Relaxed structures: F-43m ZnTe(110) on Fm-3m SrO(100)

3 cells of ZnTe(110) on 6 of SrO(100), with [1-1-2] along [011]; the film is strained by +3.6% and −2.3% in the plane and −0.1% along its normal. The learned potential PET-MAD placed the film on the substrate, for up to three pairs of terminations. DFT then relaxed up to 6 Å on each side of the interface, with the rest of the substrate held and the rest of the film rigid, and the same atoms of each slab alone.

The interface (42 O, 42 Sr, 27 Te and 27 Zn atoms), relaxed in r2SCAN+rVV10:
138
Lattice="7.2816 0 0 0 10.9224 0 0 0 50.4" pbc="T T F"
Sr 0 0 7.287
Sr 3.64 0 7.287
Sr 0 3.641 7.287
Sr 3.64 3.641 7.287
Sr 0 7.282 7.287
Sr 3.64 7.282 7.287
O 1.819 1.816 7.358
O 5.46 1.816 7.358
O 1.819 5.457 7.358
O 5.46 5.457 7.358
O 1.819 9.098 7.358
O 5.46 9.098 7.358
O 3.639 0.001 9.839
O 7.28 0.001 9.839
Sr 1.821 1.822 9.837
Sr 5.462 1.822 9.837
O 3.639 3.642 9.839
O 7.28 3.642 9.839
Sr 1.821 5.463 9.837
Sr 5.462 5.463 9.837
O 3.639 7.283 9.839
O 7.28 7.283 9.839
Sr 1.821 9.104 9.837
Sr 5.462 9.104 9.837
Sr 0 0 12.419
Sr 3.641 0 12.419
O 1.82 1.82 12.419
O 5.461 1.82 12.419
Sr 0 3.641 12.419
Sr 3.641 3.641 12.419
O 1.82 5.461 12.419
O 5.461 5.461 12.419
Sr 0 7.282 12.419
Sr 3.641 7.282 12.419
O 1.82 9.102 12.419
O 5.461 9.102 12.419
O 0 0 14.993
O 3.641 0 14.993
Sr 1.82 1.82 14.993
Sr 5.461 1.82 14.993
O 0 3.641 14.993
O 3.641 3.641 14.993
Sr 1.82 5.461 14.993
Sr 5.461 5.461 14.993
O 0 7.282 14.993
O 3.641 7.282 14.993
Sr 1.82 9.102 14.993
Sr 5.461 9.102 14.993
Sr 0 0 17.568
Sr 3.641 0 17.568
O 1.82 1.82 17.568
O 5.461 1.82 17.568
Sr 0 3.641 17.568
Sr 3.641 3.641 17.568
O 1.82 5.461 17.568
O 5.461 5.461 17.568
Sr 0 7.282 17.568
Sr 3.641 7.282 17.568
O 1.82 9.102 17.568
O 5.461 9.102 17.568
O 3.665 0.012 20.128
Sr 5.467 1.826 20.146
Sr 1.828 5.462 20.082
Sr 5.447 5.457 20.145
Sr 1.814 9.108 20.117
Sr 5.457 9.109 20.14
O 7.261 -0.001 20.155
Sr 1.827 1.825 20.151
O 0.04 3.681 20.17
O 3.605 3.672 20.199
O 0.028 7.254 20.175
O 3.603 7.254 20.172
O 5.439 5.521 22.519
O 1.848 9.103 22.494
O 5.512 1.842 22.591
O 1.803 1.854 22.574
O 5.441 9.098 22.615
Sr 3.628 0 22.663
Sr 7.269 3.59 22.719
Sr 7.2 7.35 22.722
Sr 3.661 7.333 22.764
Sr 0.026 10.913 22.754
Sr 3.722 3.588 22.867
O 1.839 5.457 23.408
Zn 1.45 5.669 25.267
Te 6.167 4.764 25.729
Te 1.344 8.457 25.693
Te 3.79 1.174 25.823
Zn 6.025 2.301 26.422
Zn 3.549 9.58 26.376
Te 2.558 4.798 27.714
Zn 5.045 5.61 27.942
Zn 0.291 9.212 27.944
Te 0.272 1.013 28.02
Zn 2.639 2.166 27.978
Te 5.101 8.316 27.985
Zn 1.473 5.651 30.003
Te 3.849 1.109 30.085
Zn 6.298 2.052 30.11
Te 6.278 4.723 30.087
Te 1.449 8.337 30.119
Zn 3.877 9.347 30.104
Te 0.214 1.089 32.232
Zn 2.659 2.048 32.233
Te 2.641 4.729 32.232
Zn 5.086 5.689 32.233
Te 5.068 8.37 32.232
Zn 0.232 9.33 32.233
Te 3.855 1.089 34.382
Zn 6.3 2.048 34.383
Te 6.282 4.729 34.382
Zn 1.445 5.689 34.383
Te 1.427 8.37 34.382
Zn 3.872 9.33 34.383
Te 0.214 1.089 36.532
Zn 2.659 2.048 36.533
Te 2.641 4.729 36.532
Zn 5.086 5.689 36.533
Te 5.068 8.37 36.532
Zn 0.232 9.33 36.533
Te 3.843 1.095 38.692
Zn 6.293 2.056 38.655
Te 6.27 4.736 38.692
Zn 1.438 5.697 38.655
Te 1.416 8.377 38.692
Zn 3.866 9.338 38.655
Te 0.22 1.086 40.799
Te 2.647 4.726 40.799
Te 5.074 8.367 40.799
Zn 2.67 2.041 40.895
Zn 5.097 5.681 40.895
Zn 0.243 9.322 40.895
Zn 5.931 2.345 42.429
Zn 1.076 5.986 42.429
Zn 3.504 9.627 42.429
Te 3.731 1.19 43.147
Te 6.158 4.831 43.147
Te 1.304 8.472 43.147

The strained slab of F-43m ZnTe(110) alone (27 Te and 27 Zn atoms), relaxed in r2SCAN+rVV10:
54
Lattice="7.2816 0 0 0 10.9224 0 0 0 30.72" pbc="T T F"
Te 3.725 1.209 6.597
Te 6.152 4.85 6.596
Te 1.298 8.49 6.596
Zn 5.924 2.366 7.314
Zn 1.069 6.006 7.313
Zn 3.496 9.647 7.314
Zn 2.665 2.06 8.849
Zn 5.092 5.701 8.848
Zn 0.238 9.342 8.85
Te 0.215 1.106 8.945
Te 2.641 4.747 8.944
Te 5.069 8.388 8.944
Te 6.266 4.756 11.05
Te 1.412 8.396 11.05
Te 3.838 1.115 11.05
Zn 6.287 2.076 11.088
Zn 1.433 5.717 11.088
Zn 3.861 9.358 11.088
Te 0.211 1.106 13.21
Zn 2.656 2.066 13.21
Te 2.638 4.747 13.21
Zn 5.083 5.707 13.21
Te 5.065 8.388 13.21
Zn 0.228 9.348 13.21
Te 3.852 1.106 15.36
Zn 6.296 2.066 15.36
Te 6.279 4.747 15.36
Zn 1.442 5.707 15.36
Te 1.424 8.388 15.36
Zn 3.869 9.348 15.36
Te 0.211 1.106 17.51
Zn 2.656 2.066 17.51
Te 2.638 4.747 17.51
Zn 5.083 5.707 17.51
Te 5.065 8.388 17.51
Zn 0.228 9.348 17.51
Zn 6.29 2.074 19.633
Zn 1.435 5.715 19.633
Zn 3.862 9.355 19.633
Te 3.84 1.113 19.67
Te 6.267 4.754 19.67
Te 1.413 8.394 19.67
Te 0.216 1.103 21.777
Te 2.643 4.744 21.777
Te 5.071 8.385 21.777
Zn 2.667 2.058 21.872
Zn 5.094 5.699 21.872
Zn 0.24 9.34 21.872
Zn 5.928 2.363 23.406
Zn 1.073 6.004 23.406
Zn 3.5 9.644 23.406
Te 3.728 1.208 24.124
Te 6.155 4.849 24.124
Te 1.3 8.489 24.124
